Relaxed point defects in ZnSn4Sc5Pt9 (I-4)

Each is one defect in a periodic cell, named by the atoms that it adds and removes. Nearby atoms may have rearranged, and its site needn't be the most stable one. Unless it was free, the lattice is the bulk crystal's, which may come from another functional.

One interstitial He atom (HePt27Sc15Sn12Zn3), relaxed in r2SCAN with the lattice free:
58
Lattice="-10.2079 -0.0003 0 -5.1037 -5.1043 9.8678 -20.4151 -0.0007 19.7354" pbc="T T T"
Sn -7.132 -1.038 3.27
Pt -12.204 -0.871 5.018
Pt -9.374 -1.907 5.089
Sn -14.26 -2.029 6.521
Sc -7.004 -1.136 6.461
Sc -11.274 -3.033 6.668
Pt -12.304 -0.701 8.023
Pt -9.122 -2.03 8.112
Pt -13.254 -4.001 8.358
Pt -5.82 -2.977 8.447
Sc -8.153 -4.01 9.801
Sn -11.196 -2.975 9.887
Sc -14.147 -1.882 10.011
Sn -17.359 -1.025 9.951
Pt -13.375 -4.255 11.38
Pt -10.203 -5.08 11.482
Pt -16.199 -3.079 11.453
Pt -19.567 -1.89 11.657
Pt -12.168 -0.899 11.655
Sn -18.377 -4.02 13.139
Sc -17.258 -1.092 13.14
Sc -15.305 -5.082 13.169
Sc -11.318 -3.13 13.2
Sn -14.245 -2.011 13.201
Pt -19.488 -1.942 14.686
Pt -22.322 -0.821 14.683
Pt -13.304 -4.189 14.887
Pt -16.135 -3.152 14.956
Sc -18.506 -3.924 16.328
Sn -21.457 -3.03 16.389
Zn -15.306 -5.081 16.534
Sc -24.444 -2.028 16.537
Sn -17.413 -0.971 16.451
Pt -23.412 -4.359 17.893
Pt -16.388 -3.03 17.979
Pt -20.411 -5.082 18.104
Pt -22.464 -1.061 18.227
Pt -19.689 -2.081 18.316
Sc -15.306 -5.082 19.649
Sc -27.563 -1.05 19.669
Sn -18.358 -4.035 19.817
Sn -24.522 -2.084 19.756
Sc -21.569 -3.178 19.879
Pt -29.725 -1.98 21.319
Pt -22.341 -0.805 21.25
Pt -23.55 -4.159 21.523
Pt -26.358 -3.173 21.525
Zn -25.514 -5.083 23.038
Sc -28.668 -3.967 23.008
Sn -21.471 -3.049 23.068
Sc -24.4 -1.928 23.066
Pt -23.605 -4.237 24.551
Pt -26.437 -3.117 24.552
Pt -30.617 -5.083 24.724
Sn -28.512 -4.089 26.32
Sc -25.515 -5.082 26.427
He -30.618 -5.083 27.971
Zn -25.515 -5.082 29.54
